Relaxed structures from a DFT study of Si on In's site at the In core of the 90° Shockley partial in InP (F-43m)

They can include metastable forms and reference structures, such as a clean host or a free molecule. Learned potentials proposed many of the starting structures, and made any amorphous part.

The defect in the dipole's cell (In287P288Si, charge -1), relaxed in r2SCAN with forces of up to 0.11 eV/Å left:
576
Lattice="20.4103 -20.5032 0.021 22.9027 20.5032 -0.0398 0 0 16.707" pbc="T T T"
P 21.226 -17.517 0.021
In 23.62 -16.655 0.025
P 16.276 -14.089 0.017
P 23.509 -14.096 0.013
In 18.693 -13.235 0.016
P 11.415 -10.661 0.029
P 18.67 -10.67 0.009
In 21.085 -9.822 0.005
P 21.134 -7.261 0.002
In 8.951 -6.357 0.024
In 30.705 -6.447 0.007
P 37.684 -3.929 -0.01
P 8.853 -3.797 0.028
In 3.961 -2.979 0.022
In 1.119 0.429 0.028
P 36.877 2.935 -0.001
P 7.995 2.988 0.017
In 39.285 3.849 -0.017
In 17.35 3.921 0.042
P 24.604 6.42 -0.013
P 31.883 6.36 0.032
P 17.449 6.45 -0.01
In 19.849 7.29 -0.011
In 27.03 7.265 -0.005
In 34.305 7.252 -0.002
P 12.667 9.73 0.003
P 19.839 9.834 -0.005
P 27.055 9.829 -0.006
In 15.046 10.618 0.017
In 22.239 10.695 -0.011
In 29.476 10.69 0.009
P 22.181 13.248 -0.015
P 29.441 13.256 -0.007
In 17.386 14.031 -0.013
In 24.585 14.105 -0.015
P 24.455 16.66 -0.026
In 19.628 17.497 -0.027
P 3.543 -0.44 0.091
In 8.178 0.407 0.061
In 31.88 3.772 0.091
P 15.005 13.157 0.066
In 33.169 -3.067 0.231
In 14.553 0.611 0.217
P 14.903 3.204 0.179
P 33.917 -0.625 0.841
In 12.082 0.619 1.477
P 35.991 -0.609 1.786
P 12.752 -3.709 1.94
In 12.668 -6.294 2.038
P 30.032 -0.501 1.981
In 25.39 0.44 1.985
P 11.679 3.16 2.019
Si 13.81 3.946 2.045
In 9.054 7.289 2.035
P 17.622 -17.507 2.105
In 20.029 -16.647 2.108
P 19.909 -14.09 2.102
P 27.079 -14.057 2.075
In 15.023 -13.265 2.107
In 22.313 -13.239 2.1
P 15.033 -10.68 2.1
P 22.282 -10.682 2.092
P 29.448 -10.68 2.074
In 31.863 -9.911 2.081
In 10.213 -9.758 2.121
In 17.457 -9.818 2.1
In 24.681 -9.82 2.09
P 31.852 -7.38 2.078
P 24.719 -7.267 2.083
P 10.228 -7.167 2.111
P 17.512 -7.247 2.102
In 19.942 -6.405 2.093
In 27.121 -6.422 2.077
P 27.225 -3.868 2.064
P 5.219 -3.815 2.12
P 20.099 -3.844 2.095
In 36.516 -3.112 2.095
In 22.526 -2.971 2.074
In 29.626 -3.038 2.071
In 15.278 -2.928 2.063
P 15.922 -0.436 2.11
P 22.944 -0.431 2.055
In 18.3 0.415 2.105
In 40.844 0.443 2.063
P 4.407 2.981 2.087
P 18.52 2.974 2.079
P 25.708 2.989 2.054
In 35.544 3.71 2.089
In 28.173 3.815 2.061
In 6.764 3.904 2.05
In 20.917 3.857 2.076
P 13.847 6.231 2.079
P 35.506 6.319 2.074
P 21.012 6.412 2.078
P 28.246 6.389 2.077
In 16.244 7.209 2.085
In 30.682 7.241 2.125
In 23.418 7.281 2.078
P 16.219 9.754 2.102
P 23.438 9.839 2.079
P 30.704 9.827 2.097
In 18.616 10.639 2.084
In 25.851 10.698 2.081
P 18.571 13.192 2.084
P 25.81 13.259 2.077
In 20.957 14.077 2.074
In 28.226 14.127 2.085
P 20.829 16.632 2.061
In 23.214 17.507 2.059
P 22.843 20.055 2.062
In 34.231 -6.535 2.197
In 7.638 -2.917 2.155
In 4.782 0.432 2.154
P 33.035 2.871 2.227
P 34.169 -4.008 2.349
P 7.235 -0.378 2.276
In 32.367 0.379 2.608
P 12.293 -0.399 3.854
P 14.824 3.078 3.924
In 28.839 0.413 4.03
In 37.113 0.414 4
P 30.645 -4.079 4.141
In 11.627 -2.882 4.09
P 26.443 -0.442 4.125
P 39.597 -0.441 4.097
In 14.682 0.434 4.133
P 7.943 3.105 4.127
In 39.282 3.838 4.147
In 17.289 3.86 4.109
In 24.511 3.853 4.149
In 10.332 3.957 4.123
P 10.252 6.485 4.123
P 12.662 9.764 4.142
In 19.637 17.525 4.142
P 21.232 -17.517 4.195
In 23.629 -16.659 4.197
P 16.274 -14.1 4.189
P 23.504 -14.105 4.188
In 18.69 -13.242 4.189
In 25.895 -13.248 4.182
P 11.418 -10.674 4.2
P 18.672 -10.679 4.185
P 25.852 -10.699 4.177
In 28.248 -9.871 4.168
In 13.829 -9.764 4.18
In 21.086 -9.829 4.182
P 21.137 -7.27 4.176
P 28.251 -7.334 4.166
P 13.856 -7.174 4.159
In 30.667 -6.596 4.17
In 16.306 -6.359 4.188
In 23.544 -6.404 4.169
In 9.026 -6.236 4.204
P 37.699 -3.905 4.196
P 16.428 -3.791 4.194
P 23.686 -3.849 4.162
P 9.058 -3.626 4.211
In 3.931 -2.989 4.197
In 18.901 -2.97 4.178
In 26.095 -2.988 4.152
P 3.535 -0.446 4.192
P 19.363 -0.438 4.236
In 1.127 0.432 4.169
In 21.795 0.433 4.171
P 29.359 2.941 4.174
P 22.085 2.985 4.16
P 36.854 2.967 4.163
P 17.417 6.401 4.179
P 24.62 6.417 4.159
P 31.878 6.353 4.234
In 12.661 7.224 4.16
In 34.308 7.236 4.167
In 19.82 7.26 4.164
In 27.043 7.278 4.161
P 19.825 9.809 4.169
P 27.08 9.849 4.164
In 15.055 10.606 4.199
In 22.224 10.681 4.165
In 29.503 10.734 4.177
P 15.025 13.137 4.239
P 22.17 13.235 4.163
P 29.506 13.317 4.167
In 17.388 14.049 4.177
In 24.572 14.094 4.161
P 24.433 16.648 4.152
In 31.862 3.765 4.31
In 32.939 -3.117 4.426
In 8.351 0.575 4.404
P 32.251 -0.645 5.07
In 10.825 0.575 5.679
P 30.177 -0.646 5.941
In 29.588 -3.135 6.218
P 36.131 -0.489 6.152
In 40.833 0.432 6.179
In 25.357 0.454 6.241
P 11.44 3.021 6.192
P 18.432 2.987 6.216
P 25.689 3 6.248
In 20.861 3.841 6.225
In 28.139 3.849 6.238
In 6.792 3.879 6.249
In 13.804 3.88 6.181
P 13.849 6.419 6.242
In 9.062 7.278 6.233
In 23.408 7.265 6.244
P 23.431 9.825 6.25
P 25.799 13.242 6.247
In 28.213 14.105 6.248
P 20.835 16.653 6.235
In 23.221 17.525 6.24
P 22.867 20.075 6.223
P 17.605 -17.514 6.278
In 20.018 -16.659 6.282
P 19.9 -14.098 6.281
P 27.086 -14.075 6.277
In 15.065 -13.223 6.278
In 22.306 -13.249 6.278
P 15.048 -10.65 6.264
P 22.275 -10.69 6.273
P 29.455 -10.686 6.254
In 31.87 -9.91 6.261
In 10.216 -9.764 6.288
In 17.472 -9.808 6.272
In 24.673 -9.83 6.264
P 31.855 -7.371 6.273
P 24.706 -7.278 6.261
P 10.229 -7.173 6.287
P 17.524 -7.244 6.262
In 27.11 -6.453 6.257
In 34.239 -6.527 6.342
In 19.951 -6.403 6.264
In 12.666 -6.29 6.268
P 27.19 -3.903 6.251
P 5.197 -3.844 6.275
P 20.103 -3.847 6.256
P 12.733 -3.698 6.271
In 22.529 -2.979 6.253
In 36.496 -3.03 6.265
In 7.605 -2.922 6.278
In 15.232 -2.875 6.285
P 6.983 -0.432 6.336
P 22.946 -0.441 6.257
In 4.616 0.426 6.315
In 18.106 0.439 6.291
P 4.41 2.987 6.261
In 35.632 3.836 6.283
P 20.999 6.399 6.25
P 28.235 6.413 6.257
P 35.553 6.405 6.26
In 16.245 7.257 6.273
In 30.67 7.264 6.301
P 16.248 9.796 6.287
P 30.7 9.843 6.272
In 18.639 10.659 6.26
In 25.845 10.681 6.251
P 18.59 13.205 6.258
In 20.969 14.099 6.25
P 34.183 -3.994 6.436
P 15.627 -0.317 6.373
P 33.213 2.934 6.405
In 33.802 0.434 6.796
P 10.567 -0.44 8.051
In 29.119 0.42 8.164
In 37.339 0.389 8.213
P 25.876 -10.661 8.349
In 28.279 -9.826 8.343
P 28.302 -7.279 8.345
P 13.888 -7.217 8.333
In 16.323 -6.372 8.348
P 30.771 -3.902 8.337
P 37.684 -3.92 8.345
P 16.468 -3.809 8.335
P 23.69 -3.841 8.346
In 18.922 -2.977 8.345
In 26.101 -2.964 8.334
In 11.263 -2.909 8.271
P 19.346 -0.44 8.33
P 26.622 -0.438 8.259
P 39.744 -0.447 8.305
In 21.757 0.443 8.319
P 7.942 2.98 8.335
P 22.046 2.993 8.323
P 29.389 2.967 8.304
P 14.993 3.114 8.297
In 39.287 3.849 8.339
In 10.297 3.893 8.293
In 17.371 3.904 8.338
In 24.477 3.861 8.327
P 10.26 6.436 8.306
P 24.599 6.417 8.34
In 12.657 7.249 8.333
In 19.842 7.289 8.342
In 27.025 7.262 8.348
P 12.656 9.783 8.331
P 19.845 9.836 8.349
P 27.052 9.826 8.346
In 22.242 10.697 8.34
P 29.435 13.25 8.346
P 22.184 13.251 8.338
In 17.388 14.042 8.341
In 24.587 14.107 8.337
P 24.456 16.662 8.326
In 19.629 17.502 8.327
P 21.232 -17.515 8.37
In 23.629 -16.657 8.368
P 16.277 -14.088 8.372
P 23.513 -14.098 8.364
In 18.694 -13.234 8.372
In 25.895 -13.208 8.352
P 11.414 -10.662 8.383
P 18.67 -10.668 8.367
In 13.837 -9.793 8.358
In 21.086 -9.822 8.363
P 21.134 -7.26 8.36
In 30.708 -6.458 8.353
In 8.946 -6.367 8.378
In 23.546 -6.401 8.353
P 8.845 -3.81 8.38
In 3.962 -2.977 8.374
P 3.544 -0.438 8.443
In 1.121 0.432 8.378
In 8.179 0.404 8.408
P 36.878 2.936 8.354
In 31.876 3.77 8.446
P 17.45 6.443 8.353
P 31.882 6.359 8.387
In 34.305 7.25 8.352
In 15.048 10.632 8.374
In 29.472 10.685 8.362
P 15.007 13.172 8.418
In 14.526 0.604 8.539
In 33.161 -3.065 8.579
P 33.908 -0.629 9.188
In 12.052 0.588 9.833
P 35.987 -0.598 10.151
P 12.746 -3.713 10.291
P 30.029 -0.509 10.334
In 25.376 0.442 10.338
P 27.087 -14.063 10.428
P 22.287 -10.684 10.446
P 29.455 -10.686 10.428
In 31.865 -9.901 10.435
In 24.688 -9.826 10.443
P 31.853 -7.371 10.432
P 24.723 -7.272 10.436
In 19.937 -6.396 10.446
In 27.126 -6.426 10.431
In 12.666 -6.295 10.392
P 27.227 -3.872 10.418
P 20.088 -3.833 10.448
In 36.517 -3.098 10.45
In 22.518 -2.965 10.428
In 29.629 -3.049 10.424
In 15.269 -2.914 10.415
P 22.927 -0.424 10.406
In 40.851 0.445 10.417
P 4.399 2.979 10.439
P 11.433 3.034 10.38
P 18.496 2.986 10.429
P 25.689 2.991 10.408
In 35.547 3.708 10.445
In 28.159 3.814 10.415
In 6.759 3.896 10.399
In 13.791 3.938 10.399
In 20.894 3.856 10.429
P 35.507 6.318 10.428
P 21.009 6.412 10.431
P 28.241 6.387 10.43
P 13.853 6.468 10.432
In 9.067 7.279 10.388
In 16.255 7.271 10.438
In 23.412 7.281 10.432
P 23.439 9.84 10.432
In 18.641 10.673 10.437
In 25.851 10.699 10.435
P 18.585 13.22 10.437
P 25.811 13.26 10.43
In 20.971 14.092 10.427
In 28.226 14.129 10.439
P 20.837 16.644 10.413
In 23.222 17.515 10.412
P 22.851 20.062 10.416
P 17.63 -17.504 10.458
In 20.04 -16.647 10.462
P 19.913 -14.09 10.456
In 15.024 -13.263 10.461
In 22.318 -13.242 10.453
P 15.032 -10.676 10.454
In 10.211 -9.761 10.475
In 17.454 -9.808 10.454
P 10.226 -7.171 10.465
P 17.505 -7.234 10.455
P 5.221 -3.813 10.473
In 7.643 -2.916 10.509
P 15.896 -0.423 10.461
In 4.789 0.433 10.506
In 18.273 0.429 10.454
In 30.678 7.238 10.479
P 16.252 9.809 10.456
P 30.702 9.824 10.45
In 34.232 -6.526 10.551
P 7.243 -0.375 10.629
P 33.035 2.869 10.581
P 34.17 -3.999 10.699
In 32.361 0.378 10.953
P 12.32 -0.419 12.224
In 37.131 0.415 12.348
In 28.834 0.413 12.377
P 16.277 -14.097 12.542
P 23.509 -14.106 12.544
In 25.902 -13.255 12.535
In 18.692 -13.24 12.54
P 18.673 -10.675 12.534
P 25.859 -10.704 12.531
In 28.256 -9.874 12.521
In 13.829 -9.76 12.534
In 21.087 -9.827 12.532
P 21.137 -7.267 12.526
P 28.255 -7.337 12.521
P 13.854 -7.17 12.515
In 30.672 -6.605 12.533
In 23.544 -6.403 12.519
In 16.301 -6.345 12.544
P 30.649 -4.085 12.499
P 37.705 -3.897 12.547
P 23.684 -3.848 12.511
In 18.891 -2.958 12.533
In 26.094 -2.988 12.503
In 11.634 -2.885 12.451
P 3.544 -0.442 12.548
P 26.438 -0.442 12.474
P 39.614 -0.438 12.454
In 1.135 0.435 12.525
In 14.712 0.411 12.545
In 21.784 0.44 12.525
P 29.356 2.94 12.522
P 14.919 2.984 12.509
P 22.06 2.993 12.524
P 36.859 2.968 12.519
P 7.885 3.105 12.513
In 17.31 3.838 12.512
In 39.286 3.84 12.5
In 10.272 3.938 12.474
In 24.492 3.854 12.506
P 17.418 6.392 12.522
P 24.616 6.418 12.513
P 10.263 6.476 12.478
In 34.308 7.236 12.521
In 12.657 7.285 12.512
In 19.814 7.258 12.517
In 27.04 7.278 12.515
P 12.651 9.817 12.522
P 19.832 9.81 12.521
P 27.079 9.85 12.519
In 15.057 10.621 12.549
In 22.228 10.683 12.52
In 29.502 10.734 12.531
P 22.174 13.238 12.516
P 29.506 13.318 12.52
In 17.392 14.058 12.53
In 24.576 14.097 12.515
P 24.437 16.651 12.505
In 19.644 17.53 12.496
P 21.241 -17.514 12.553
In 23.642 -16.66 12.56
P 11.418 -10.673 12.555
In 9.025 -6.235 12.557
P 16.416 -3.774 12.555
P 9.061 -3.627 12.567
In 3.936 -2.986 12.551
P 19.35 -0.425 12.585
P 31.877 6.353 12.587
P 15.028 13.152 12.595
In 31.86 3.765 12.662
In 32.941 -3.121 12.78
In 8.355 0.587 12.759
P 32.255 -0.645 13.421
In 10.839 0.579 14.023
P 30.18 -0.644 14.285
P 36.14 -0.489 14.498
In 40.843 0.433 14.535
P 11.441 3.028 14.54
P 17.608 -17.514 14.633
In 20.02 -16.658 14.637
P 19.901 -14.097 14.632
P 27.087 -14.071 14.64
In 15.065 -13.222 14.63
In 22.307 -13.248 14.63
P 22.275 -10.689 14.624
P 29.456 -10.685 14.615
P 15.049 -10.649 14.617
In 10.216 -9.762 14.642
In 17.473 -9.807 14.622
In 24.674 -9.829 14.612
P 31.856 -7.371 14.647
P 24.706 -7.277 14.611
P 10.229 -7.17 14.641
P 17.524 -7.244 14.612
In 27.111 -6.451 14.609
In 19.951 -6.402 14.614
In 12.665 -6.287 14.628
P 27.192 -3.901 14.602
P 5.199 -3.842 14.63
P 20.103 -3.846 14.604
P 12.732 -3.695 14.64
In 29.591 -3.134 14.57
In 22.53 -2.978 14.603
In 36.501 -3.031 14.618
In 7.607 -2.92 14.632
P 22.947 -0.439 14.604
In 25.358 0.455 14.591
P 4.411 2.988 14.638
P 18.43 2.99 14.639
P 25.689 3.001 14.596
In 20.86 3.843 14.613
In 28.139 3.85 14.587
In 35.634 3.838 14.634
In 6.791 3.884 14.646
In 13.808 3.876 14.618
P 13.852 6.416 14.586
P 21 6.401 14.605
P 28.236 6.414 14.609
P 35.553 6.406 14.614
In 9.063 7.279 14.572
In 16.246 7.256 14.606
In 23.41 7.266 14.6
P 16.248 9.795 14.635
P 23.432 9.826 14.607
P 30.7 9.845 14.625
In 18.64 10.658 14.608
In 25.846 10.683 14.606
P 18.591 13.204 14.609
P 25.801 13.243 14.602
In 20.971 14.098 14.603
In 28.215 14.107 14.602
P 20.838 16.652 14.589
In 23.223 17.525 14.594
P 22.875 20.074 14.577
In 31.87 -9.91 14.651
In 34.24 -6.527 14.699
In 15.233 -2.884 14.672
P 6.993 -0.428 14.694
In 4.621 0.426 14.674
In 18.128 0.439 14.663
In 30.671 7.266 14.654
P 34.187 -3.992 14.793
P 15.657 -0.33 14.783
P 33.215 2.933 14.756
In 33.816 0.434 15.142
P 10.58 -0.401 16.423
In 29.126 0.423 16.515
In 11.268 -2.885 16.637
P 26.628 -0.437 16.607
In 37.344 0.39 16.558
In 10.35 3.914 16.641
In 25.889 -13.199 16.706
P 25.87 -10.653 16.704
In 13.838 -9.794 16.713
In 28.273 -9.821 16.696
P 28.3 -7.273 16.7
P 13.89 -7.219 16.689
In 16.329 -6.387 16.706
In 23.545 -6.4 16.703
P 30.773 -3.891 16.694
P 16.482 -3.828 16.7
P 23.692 -3.841 16.695
In 18.934 -2.987 16.701
In 26.103 -2.962 16.685
P 19.371 -0.453 16.691
P 39.745 -0.451 16.656
In 21.778 0.438 16.677
P 22.071 2.988 16.686
P 29.394 2.97 16.652
In 24.496 3.863 16.683
P 10.251 6.446 16.663
In 12.664 7.187 16.683
